Relaxed structures: R-3c Ga2O3(10-11) on Cmce Bi2TeO6(110)

2 cells of Ga2O3(10-11) on 1 of Bi2TeO6(110), with [1-10-1] along [001]; the film is strained by +3.7% and −4.1% in the plane and +0.3% along its normal. The learned potential PET-MAD placed the film on the substrate, for up to three pairs of terminations. DFT then relaxed up to 6 Å on each side of the interface, with the rest of the substrate held and the rest of the film rigid, and the same atoms of each slab alone.

The interface (16 Bi, 36 Ga, 102 O and 8 Te atoms), relaxed in r2SCAN+rVV10:
162
Lattice="5.3732 0 0 0 8.6704 0 0 0 53.76" pbc="T T F"
O 2.069 2.258 7.123
Bi 0.202 5.498 8.119
O 2.377 4.639 8.467
O 1.411 7.132 8.6
Te 2.682 2.768 8.741
O 4.197 7.064 8.692
O 3.104 1.069 9.448
O 4.456 3.376 9.36
Bi 5.365 0.052 9.453
Bi 2.726 6.433 10.21
O 1.537 2.81 10.294
O 0.316 5.338 10.406
Te 5.364 3.627 11.168
O 1.328 8.023 11.158
O 4.079 8.047 11.179
O 4.959 1.91 11.752
Bi 2.761 0.972 11.978
O 3.84 4.432 12.086
O 1.137 3.815 12.695
Bi 0.07 7.273 12.874
O 2.293 6.258 13.166
O 1.343 0.172 13.735
O 4.03 0.208 13.724
Te 2.687 4.525 13.729
O 3.08 2.793 14.293
Bi 5.321 1.828 14.606
O 4.03 5.36 14.868
O 1.343 4.52 15.141
Bi 2.635 8.051 15.402
O 0.393 7.087 15.716
O 1.343 1.001 16.285
O 4.03 1.037 16.273
Te 0 5.354 16.279
O 4.98 3.622 16.842
Bi 2.739 2.657 17.156
O 4.03 6.189 17.417
O 1.343 5.349 17.691
Bi 0.052 0.21 17.952
O 2.293 7.916 18.265
O 1.343 1.83 18.835
O 4.03 1.866 18.823
Te 2.687 6.183 18.829
O 3.08 4.451 19.392
Bi 5.321 3.486 19.706
O 4.03 7.018 19.967
O 1.343 6.178 20.24
Bi 2.635 1.039 20.501
O 0.393 0.074 20.815
O 1.343 2.659 21.384
O 4.03 2.695 21.372
Te 0 7.012 21.378
O 4.98 5.28 21.942
Bi 2.762 4.278 22.252
O 3.866 7.798 22.371
O 1.183 7.117 22.93
Bi 0.112 1.847 23.098
O 2.364 0.934 23.44
O 4.11 3.498 23.828
Te 2.713 7.839 23.93
O 1.427 3.477 24.073
O 3.086 6.05 24.383
Bi 5.262 5.1 24.717
O 4.322 8.421 24.86
O 1.604 7.91 25.563
Bi 2.716 2.617 25.694
O 0.406 1.707 25.787
O 4.067 4.328 26.259
Te 0.011 0.036 26.466
O 1.612 3.895 27.13
Bi 2.806 5.843 27.123
O 5.061 6.881 27.118
O 3.87 0.438 27.553
O 0.915 0.183 28.257
O 3.372 4.726 28.837
Ga 1.9 3.453 28.946
Ga 4.686 7.821 28.92
O 0.084 2.94 29.303
O 2.842 7.228 29.281
Ga 2.241 0.318 29.607
O 2.723 2.083 29.905
Ga 4.892 4.668 29.863
O 0.09 6.466 29.991
O 4.383 0.216 30.509
O 1.543 4.532 30.628
Ga 4.634 2.06 30.768
Ga 1.974 6.383 30.792
O 1.527 8.311 31.282
O 4.143 3.932 31.426
Ga 4.944 7.632 31.814
Ga 2.222 3.294 31.876
O 0.674 2.118 32.121
O 3.384 6.471 32.103
O 3.288 1.797 32.561
O 0.608 6.17 32.596
Ga 1.765 0.662 32.908
Ga 4.451 5.03 32.965
O 2.425 4.312 33.448
O 5.123 8.634 33.415
Ga 4.755 1.894 33.822
Ga 2.055 6.237 33.846
O 5.061 3.752 34.196
O 2.374 8.087 34.196
O 1.28 1.745 34.644
O 3.967 6.08 34.644
Ga 1.601 3.594 35.011
Ga 4.288 7.929 35.011
O 3.93 1.205 35.442
O 1.243 5.54 35.442
Ga 1.937 0.505 35.91
Ga 4.624 4.84 35.91
O 3.079 3.686 36.272
O 0.392 8.021 36.272
O 0.362 3.373 36.699
O 3.049 7.708 36.699
Ga 4.188 2.214 37.056
Ga 1.502 6.549 37.056
O 2.197 1.511 37.525
O 4.884 5.847 37.525
Ga 1.839 3.459 37.958
Ga 4.526 7.795 37.958
O 4.851 0.974 38.32
O 2.165 5.309 38.32
O 3.757 3.303 38.767
O 1.071 7.638 38.767
Ga 1.391 0.817 39.135
Ga 4.078 5.152 39.135
O 1.034 2.762 39.565
O 3.72 7.098 39.565
Ga 4.414 2.063 40.033
Ga 1.728 6.398 40.033
O 2.869 0.908 40.396
O 0.183 5.244 40.396
O 0.152 0.596 40.822
O 2.839 4.931 40.822
Ga 1.292 3.772 41.18
Ga 3.979 8.107 41.18
O 4.664 3.091 41.596
O 1.978 7.427 41.596
Ga 1.588 0.681 42.114
Ga 4.274 5.016 42.114
O 1.908 2.516 42.459
O 4.595 6.851 42.459
O 3.461 0.516 42.94
O 0.774 4.851 42.94
Ga 3.814 2.383 43.105
Ga 1.127 6.718 43.105
O 3.389 4.245 43.662
O 0.702 8.58 43.662
Ga 1.353 3.61 44.307
Ga 4.039 7.945 44.307
O 5.197 2.459 44.393
O 2.51 6.794 44.393
O 2.243 2.097 45.178
O 4.93 6.432 45.178
Ga 0.99 0.688 45.38
Ga 3.677 5.023 45.38
O 4.489 0.457 45.818
O 1.803 4.792 45.818
Ga 3.959 2.211 45.94
Ga 1.272 6.546 45.94
O 4.308 3.82 46.611
O 1.621 8.155 46.611

The strained slab of R-3c Ga2O3(10-11) alone (36 Ga and 54 O atoms), relaxed in r2SCAN+rVV10:
90
Lattice="5.3732 0 0 0 8.6704 0 0 0 32" pbc="T T F"
O 0.498 0.213 6.898
O 3.184 4.548 6.898
Ga 1.934 3.479 7.599
Ga 4.62 7.814 7.599
O 0.135 3.015 7.678
O 2.822 7.351 7.678
Ga 1.9 0.292 8.048
Ga 4.587 4.628 8.048
O 2.746 1.94 8.296
O 0.059 6.275 8.296
O 4.38 0.181 9.187
Ga 4.641 2.034 9.205
O 1.694 4.516 9.187
Ga 1.955 6.37 9.205
O 4.177 3.88 9.798
O 1.491 8.215 9.798
Ga 2.241 3.283 10.438
Ga 4.928 7.618 10.438
O 0.702 2.093 10.575
O 3.389 6.428 10.575
O 3.289 1.801 11.088
O 0.602 6.136 11.088
Ga 1.78 0.644 11.388
Ga 4.467 4.979 11.388
O 2.462 4.308 11.968
O 5.149 8.643 11.968
Ga 4.762 1.889 12.334
Ga 2.075 6.224 12.334
O 5.061 3.749 12.692
O 2.374 8.084 12.692
O 1.28 1.742 13.14
O 3.966 6.077 13.14
Ga 1.601 3.591 13.507
Ga 4.287 7.927 13.507
O 3.93 1.202 13.938
O 1.243 5.537 13.938
Ga 1.937 0.502 14.406
Ga 4.623 4.838 14.406
O 3.078 3.683 14.768
O 0.392 8.018 14.768
O 0.362 3.371 15.195
O 3.048 7.706 15.195
Ga 4.188 2.211 15.553
Ga 1.501 6.547 15.553
O 2.197 1.509 16.021
O 4.884 5.844 16.021
Ga 1.839 3.457 16.454
Ga 4.526 7.792 16.454
O 4.851 0.972 16.816
O 2.164 5.307 16.816
O 3.757 3.3 17.263
O 1.07 7.635 17.263
Ga 1.391 0.814 17.631
Ga 4.078 5.149 17.631
O 1.034 2.76 18.061
O 3.72 7.095 18.061
Ga 4.414 2.06 18.529
Ga 1.727 6.396 18.529
O 2.869 0.906 18.892
O 0.182 5.241 18.892
O 0.152 0.593 19.318
O 2.839 4.928 19.318
Ga 1.292 3.769 19.676
Ga 3.978 8.104 19.676
O 4.664 3.089 20.092
O 1.977 7.424 20.092
Ga 1.587 0.679 20.61
Ga 4.274 5.014 20.61
O 1.908 2.514 20.955
O 4.595 6.849 20.955
O 3.461 0.514 21.436
O 0.774 4.849 21.436
Ga 3.813 2.38 21.601
Ga 1.127 6.715 21.601
O 3.389 4.242 22.158
O 0.702 8.577 22.158
Ga 1.352 3.607 22.803
Ga 4.039 7.942 22.803
O 5.197 2.457 22.889
O 2.51 6.792 22.889
O 2.243 2.095 23.674
O 4.929 6.43 23.674
Ga 0.99 0.685 23.876
Ga 3.677 5.021 23.876
O 4.489 0.454 24.314
O 1.802 4.789 24.314
Ga 3.958 2.208 24.436
Ga 1.272 6.544 24.436
O 4.308 3.818 25.107
O 1.621 8.153 25.107

The interface (16 Bi, 36 Ga, 102 O and 8 Te atoms), relaxed in r2SCAN+rVV10:
162
Lattice="5.3732 0 0 0 8.6704 0 0 0 53.76" pbc="T T F"
O 3.793 2.498 7.24
O 2.167 4.553 8.087
Bi 0.046 5.441 8.051
O 1.271 7.09 8.485
O 4.05 7.051 8.591
Te 2.697 2.815 8.654
Bi 5.258 0.024 9.336
O 2.835 1.089 9.401
O 0.895 2.756 9.607
O 3.68 3.693 10.03
Bi 2.614 6.435 10.121
O 0.282 5.318 10.273
O 1.255 8.027 11.048
Te 5.331 3.627 11.107
O 3.987 8.032 11.085
O 4.993 1.924 11.786
Bi 2.712 0.974 11.91
O 1.556 3.71 12.229
O 4.268 4.586 12.397
Bi 0.028 7.266 12.786
O 2.293 6.258 13.08
O 1.343 0.172 13.649
O 4.03 0.208 13.637
Te 2.687 4.525 13.643
O 3.08 2.793 14.207
Bi 5.321 1.828 14.52
O 4.03 5.36 14.781
O 1.343 4.52 15.055
Bi 2.635 8.051 15.316
O 0.393 7.087 15.629
O 1.343 1.001 16.199
O 4.03 1.037 16.187
Te 0 5.354 16.193
O 4.98 3.622 16.756
Bi 2.739 2.657 17.07
O 4.03 6.189 17.331
O 1.343 5.349 17.604
Bi 0.052 0.21 17.866
O 2.293 7.916 18.179
O 1.343 1.83 18.748
O 4.03 1.866 18.737
Te 2.687 6.183 18.742
O 3.08 4.451 19.306
Bi 5.321 3.486 19.619
O 4.03 7.018 19.881
O 1.343 6.178 20.154
Bi 2.635 1.039 20.415
O 0.393 0.074 20.729
O 1.343 2.659 21.298
O 4.03 2.695 21.286
Te 0 7.012 21.292
O 4.98 5.28 21.855
Bi 2.704 4.296 22.169
O 1.495 7.063 22.549
O 4.189 7.867 22.613
Bi 0.042 1.84 22.974
O 2.399 0.944 23.366
O 1.288 3.435 23.782
O 3.959 3.461 23.874
Te 2.677 7.846 23.863
O 2.971 6.077 24.36
Bi 5.279 5.1 24.74
O 1.126 7.819 25.073
O 3.768 8.425 25.445
Bi 2.607 2.815 25.526
O 0.227 1.683 25.75
O 1.413 4.454 26.076
O 4.004 4.434 26.478
Te 0.056 8.662 26.47
Bi 2.636 6.056 26.87
O 5.301 6.811 27.06
O 1.559 0.12 27.729
O 4.346 0.476 28.115
O 1.614 4.877 28.512
Ga 2.738 1.37 28.738
Ga 0.108 5.917 28.813
O 1.004 2.119 29.18
O 3.636 6.326 29.164
Ga 0.383 0.341 29.497
O 3.583 2.793 29.721
Ga 3.002 4.561 29.712
O 0.815 7.215 29.965
O 2.565 0.375 30.365
O 5.091 4.739 30.433
Ga 0.124 2.91 30.622
Ga 2.744 7.206 30.693
O 5.033 0.994 31.171
O 2.306 5.328 31.274
Ga 3.092 1.647 31.669
Ga 0.351 5.998 31.711
O 1.534 2.813 31.969
O 4.179 7.16 31.999
O 4.125 3.128 32.421
O 1.442 7.476 32.463
Ga 2.59 4.251 32.834
Ga 5.288 8.62 32.778
O 3.272 0.657 33.281
O 0.564 4.974 33.295
Ga 0.197 3.047 33.691
Ga 2.908 7.391 33.704
O 0.523 1.198 34.061
O 3.21 5.533 34.061
O 2.116 3.204 34.509
O 4.802 7.54 34.509
Ga 2.437 1.355 34.876
Ga 5.123 5.69 34.876
O 4.766 3.745 35.307
O 2.079 8.08 35.307
Ga 0.086 0.109 35.775
Ga 2.773 4.444 35.775
O 3.914 1.264 36.138
O 1.228 5.599 36.138
O 1.198 1.576 36.564
O 3.884 5.911 36.564
Ga 5.024 2.735 36.922
Ga 2.337 7.071 36.922
O 3.033 3.438 37.391
O 0.346 7.773 37.391
Ga 2.675 1.49 37.824
Ga 5.362 5.825 37.824
O 0.314 3.975 38.185
O 3.001 8.31 38.185
O 4.593 1.647 38.633
O 1.906 5.982 38.633
Ga 2.227 4.133 39
Ga 4.914 8.468 39
O 1.869 2.187 39.431
O 4.556 6.522 39.431
Ga 5.25 2.886 39.899
Ga 2.563 7.222 39.899
O 3.705 4.041 40.261
O 1.018 8.376 40.261
O 3.675 0.018 40.688
O 0.988 4.354 40.688
Ga 2.128 1.178 41.045
Ga 4.814 5.513 41.045
O 0.127 1.858 41.461
O 2.813 6.193 41.461
Ga 2.423 4.268 41.979
Ga 5.11 8.603 41.979
O 2.744 2.433 42.325
O 0.057 6.768 42.325
O 1.61 0.098 42.805
O 4.297 4.433 42.805
Ga 4.649 2.567 42.97
Ga 1.963 6.902 42.97
O 4.225 0.705 43.528
O 1.538 5.04 43.528
Ga 2.188 1.34 44.172
Ga 4.875 5.675 44.172
O 0.66 2.49 44.258
O 3.346 6.825 44.258
O 3.079 2.852 45.044
O 0.392 7.187 45.044
Ga 1.826 4.261 45.245
Ga 4.513 8.597 45.245
O 2.638 0.157 45.683
O 5.325 4.493 45.683
Ga 4.795 2.738 45.805
Ga 2.108 7.074 45.805
O 5.144 1.129 46.476
O 2.457 5.464 46.476

The interface (16 Bi, 36 Ga, 102 O and 8 Te atoms), relaxed in r2SCAN+rVV10:
162
Lattice="5.3732 0 0 0 8.6704 0 0 0 53.76" pbc="T T F"
Bi 2.914 0.173 7.017
O 1.571 2.094 7.275
O 2.406 4.865 7.717
O 3.819 1.694 8.346
O 4.244 7.696 8.279
O 1.657 7.855 8.33
Te 2.622 3.209 8.434
Bi 0.133 0.385 9.496
O 4.121 4.002 9.513
Bi 2.858 6.626 9.734
O 1.512 2.92 9.942
O 0.572 5.553 10.642
Te 0.01 3.819 11.034
O 4.089 8.128 10.963
O 1.45 8.027 11.058
O 4.94 2.044 11.458
Bi 2.771 0.984 12.055
O 4.006 4.577 12.175
O 1.297 3.638 12.527
Bi 0.18 7.133 12.622
O 2.293 6.258 13.069
O 1.343 0.172 13.639
O 4.03 0.208 13.627
Te 2.687 4.525 13.633
O 3.08 2.793 14.196
Bi 5.321 1.828 14.51
O 4.03 5.36 14.771
O 1.343 4.52 15.044
Bi 2.635 8.051 15.306
O 0.393 7.087 15.619
O 1.343 1.001 16.188
O 4.03 1.037 16.177
Te 0 5.354 16.182
O 4.98 3.622 16.746
Bi 2.739 2.657 17.059
O 4.03 6.189 17.321
O 1.343 5.349 17.594
Bi 0.052 0.21 17.855
O 2.293 7.916 18.169
O 1.343 1.83 18.738
O 4.03 1.866 18.726
Te 2.687 6.183 18.732
O 3.08 4.451 19.295
Bi 5.321 3.486 19.609
O 4.03 7.018 19.87
O 1.343 6.178 20.143
Bi 2.635 1.039 20.405
O 0.393 0.074 20.718
O 1.343 2.659 21.288
O 4.03 2.695 21.276
Te 0 7.012 21.282
O 4.98 5.28 21.845
Bi 2.783 4.395 22.164
O 3.914 7.827 22.338
O 1.198 7.128 22.818
Bi 0.047 1.865 22.884
O 2.411 0.859 23.51
O 4.019 3.483 23.73
O 1.309 3.495 23.835
Te 2.731 7.726 23.912
O 3.031 5.905 24.189
Bi 0.05 5.136 24.834
O 4.363 8.118 24.958
Bi 2.704 2.707 25.338
O 1.631 7.747 25.578
O 0.385 1.515 25.803
O 4.204 4.032 26.209
O 1.481 4.269 26.441
Te 0.067 8.475 26.494
O 5.202 6.746 27.184
O 3.933 0.53 27.514
Bi 0.109 3.065 27.566
O 1.176 0.261 28.311
O 4.417 4.619 28.795
Ga 2.857 1.127 28.904
Ga 0.248 6.016 28.854
O 2.081 6.17 29.291
O 4.651 1.905 29.648
O 2.096 2.727 29.579
Ga 2.794 4.459 29.713
Ga 0.023 0.217 29.84
O 4.861 7.13 30.132
O 3.022 0.188 30.555
O 0.747 4.56 30.784
Ga 2.915 6.994 30.856
Ga 0.24 2.806 30.996
O 3.436 5.136 31.413
O 0.706 0.843 31.489
Ga 5.36 5.783 31.929
Ga 2.646 1.396 31.967
O 4.145 2.615 32.246
O 1.539 6.964 32.228
O 1.591 2.895 32.676
O 4.282 7.276 32.675
Ga 3.097 4.083 33.009
Ga 0.434 8.389 33.045
O 2.458 0.423 33.546
O 5.13 4.77 33.539
Ga 2.83 7.17 33.931
Ga 0.112 2.847 33.961
O 5.195 0.985 34.302
O 2.508 5.32 34.302
O 3.602 2.992 34.749
O 0.916 7.327 34.749
Ga 3.281 1.143 35.117
Ga 0.595 5.478 35.117
O 0.952 3.532 35.547
O 3.639 7.867 35.547
Ga 2.945 4.232 36.016
Ga 0.259 8.567 36.016
O 1.804 1.051 36.378
O 4.49 5.386 36.378
O 4.52 1.364 36.804
O 1.834 5.699 36.804
Ga 0.694 2.523 37.162
Ga 3.381 6.858 37.162
O 2.685 3.225 37.631
O 5.371 7.561 37.631
Ga 3.043 1.277 38.064
Ga 0.357 5.613 38.064
O 0.031 3.763 38.425
O 2.717 8.098 38.425
O 1.125 1.434 38.873
O 3.812 5.769 38.873
Ga 3.491 3.92 39.24
Ga 0.804 8.255 39.24
O 3.849 1.974 39.671
O 1.162 6.309 39.671
Ga 0.468 2.674 40.139
Ga 3.155 7.009 40.139
O 2.013 3.828 40.502
O 4.7 8.164 40.502
O 4.73 4.141 40.928
O 2.043 8.476 40.928
Ga 3.59 0.965 41.286
Ga 0.903 5.3 41.286
O 0.218 1.645 41.701
O 2.905 5.98 41.701
Ga 3.295 4.055 42.22
Ga 0.608 8.391 42.22
O 2.974 2.22 42.565
O 0.287 6.556 42.565
O 1.421 4.22 43.045
O 4.108 8.556 43.045
Ga 1.069 2.354 43.211
Ga 3.755 6.689 43.211
O 1.493 0.492 43.768
O 4.18 4.827 43.768
Ga 3.53 1.127 44.413
Ga 0.843 5.462 44.413
O 5.058 2.278 44.499
O 2.372 6.613 44.499
O 2.639 2.639 45.284
O 5.326 6.975 45.284
Ga 3.892 4.049 45.486
Ga 1.205 8.384 45.486
O 0.393 4.28 45.924
O 3.08 8.615 45.924
Ga 0.923 2.526 46.045
Ga 3.61 6.861 46.045
O 0.574 0.916 46.717
O 3.261 5.252 46.717
